Relaxed surfaces of AgPt4Mn (P4/mmm)

Miller indices refer to the conventional cell with roughly a = 3.9 Å, c = 11.9 Å. A slab's termination, or an adsorbate's site, needn't be the most stable one. Unless it was free, the lattice is the bulk crystal's, which may come from another functional.

A (001) slab (2 Ag, 2 Mn and 8 Pt atoms, net moment 9.6 μB), relaxed in r2SCAN with the first 4 atoms held:
12
Lattice="3.9273 0 0 0 3.9273 0 0 0 24.2311" pbc="T T F"
Mn 0 0 11.207
Pt 1.964 1.964 11.254
Pt 1.964 0 13.178
Pt 0 1.964 13.178
Ag 0 0 7.226
Ag 1.964 1.964 7.242
Pt 1.964 0 9.321
Pt 0 1.964 9.321
Pt 1.964 1.964 15.105
Mn 0 0 15.157
Pt 1.964 0 16.999
Pt 0 1.964 16.999

A (001) slab (4 Ag, 4 Mn and 16 Pt atoms, net moment 19.3 μB), relaxed in r2SCAN:
24
Lattice="3.9273 0 0 0 7.8545 0 0 0 26.3567" pbc="T T F"
Ag 0 0.047 7.332
Ag 1.964 5.872 7.353
Pt 1.964 0.052 9.304
Pt 0 2.004 9.341
Pt 0 5.85 9.321
Pt 1.964 3.89 9.354
Pt 1.964 1.949 11.249
Mn 0 3.932 11.223
Pt 1.964 5.884 11.241
Mn 0 7.847 11.192
Pt 0 1.956 13.178
Pt 1.964 3.916 13.184
Pt 0 5.883 13.179
Pt 1.964 7.843 13.173
Mn 0 0.005 15.134
Pt 1.964 1.957 15.116
Pt 1.964 5.876 15.108
Mn 0 3.92 15.165
Pt 0 1.923 17.036
Pt 0 5.932 17.016
Pt 1.964 7.817 17.002
Pt 1.964 3.979 17.053
Ag 1.964 1.945 19.004
Ag 0 3.975 19.025

A (113) slab (10 Ag, 10 Mn and 40 Pt atoms, net moment 49.2 μB), relaxed in r2SCAN:
60
Lattice="5.554 0 0 2.777 14.5729 0 0 0 23.6658" pbc="T T F"
Pt 5.554 4.815 7.248
Mn 2.777 4.878 7.248
Ag 2.777 9.78 7.192
Ag 5.554 9.776 7.164
Pt 2.777 0.105 7.344
Mn 5.554 0.101 7.278
Pt 1.366 2.482 7.309
Pt 4.188 2.482 7.309
Pt 1.386 7.185 7.271
Pt 4.168 7.185 7.271
Pt 4.18 12.332 7.354
Pt 6.928 12.332 7.354
Mn 5.554 3.333 9.517
Pt 1.392 5.66 9.53
Pt 4.162 5.66 9.53
Ag 2.777 8.224 9.522
Ag 5.554 8.229 9.542
Pt 1.39 0.933 9.599
Pt 4.164 0.933 9.599
Pt 2.777 3.289 9.565
Pt 4.172 10.738 9.609
Pt 6.936 10.738 9.609
Pt 2.777 13.13 9.58
Mn 5.554 13.096 9.555
Pt 5.554 1.724 11.826
Pt 1.383 4.095 11.775
Pt 4.171 4.095 11.775
Ag 2.777 6.635 11.833
Ag 5.554 6.635 11.833
Mn 2.777 11.511 11.805
Pt 5.554 11.546 11.839
Pt 4.165 13.922 11.833
Pt 6.942 13.922 11.833
Mn 2.777 1.759 11.861
Pt 4.171 9.175 11.891
Pt 6.937 9.175 11.891
Pt 2.777 0.14 14.085
Mn 5.554 0.174 14.11
Pt 1.382 2.532 14.057
Pt 4.172 2.532 14.057
Ag 2.777 5.047 14.144
Ag 5.554 5.042 14.123
Pt 4.162 7.611 14.136
Pt 6.946 7.611 14.136
Mn 5.554 9.937 14.148
Pt 2.777 9.981 14.101
Pt 4.164 12.338 14.067
Pt 6.944 12.338 14.067
Pt 1.374 0.939 16.312
Pt 4.18 0.939 16.312
Pt 2.777 13.166 16.322
Pt 1.386 6.086 16.395
Pt 4.168 6.086 16.395
Mn 2.777 8.393 16.418
Pt 5.554 8.456 16.418
Pt 4.188 10.788 16.357
Pt 6.92 10.788 16.357
Mn 5.554 13.169 16.388
Ag 2.777 3.49 16.474
Ag 5.554 3.494 16.502

A (112) slab (10 Ag, 10 Mn and 40 Pt atoms, net moment 49.2 μB), relaxed in r2SCAN with the first 24 atoms held:
60
Lattice="5.554 0 0 0 13.1837 0 0 0 26.6289" pbc="T T F"
Pt 1.388 3.667 10.978
Pt 4.165 3.667 10.978
Mn 0 1.294 11.407
Pt 2.777 1.337 11.426
Pt 1.388 12.187 11.873
Pt 4.165 12.187 11.873
Ag 0 9.674 12.237
Ag 2.777 9.674 12.237
Pt 1.388 7.161 12.601
Pt 4.165 7.161 12.601
Pt 2.777 4.828 13.048
Mn 0 4.87 13.067
Pt 1.388 2.497 13.496
Pt 4.165 2.497 13.496
Mn 2.777 0.125 13.925
Pt 0 0.167 13.945
Pt 1.388 11.017 14.392
Pt 4.165 11.017 14.392
Ag 0 8.504 14.756
Ag 2.777 8.504 14.756
Pt 1.388 5.991 15.119
Pt 4.165 5.991 15.119
Pt 0 3.658 15.566
Mn 2.777 3.7 15.586
Ag 0 11.93 7.235
Ag 2.777 11.919 7.255
Pt 1.385 9.427 7.667
Pt 4.169 9.427 7.667
Pt 2.777 7.11 8.012
Mn 0 7.159 8.011
Pt 1.412 4.834 8.467
Pt 4.142 4.834 8.467
Mn 2.777 2.483 8.836
Pt 0 2.51 8.905
Pt 1.385 0.229 9.259
Pt 4.169 0.229 9.259
Ag 0 10.867 9.733
Ag 2.777 10.871 9.761
Pt 1.386 8.32 10.136
Pt 4.168 8.32 10.136
Mn 2.777 6.025 10.511
Pt 0 5.989 10.557
Pt 1.39 1.335 15.986
Pt 4.164 1.335 15.986
Pt 2.777 12.2 16.428
Mn 0 12.161 16.471
Pt 1.39 9.853 16.832
Pt 4.164 9.853 16.832
Ag 0 7.266 17.386
Ag 2.777 7.253 17.459
Pt 1.396 4.783 17.636
Pt 4.158 4.783 17.636
Mn 0 2.549 18.137
Pt 2.777 2.521 18.06
Pt 1.365 0.23 18.506
Pt 4.189 0.23 18.506
Mn 2.777 11.119 18.967
Pt 0 11.179 18.97
Pt 1.392 8.907 19.285
Pt 4.162 8.907 19.285
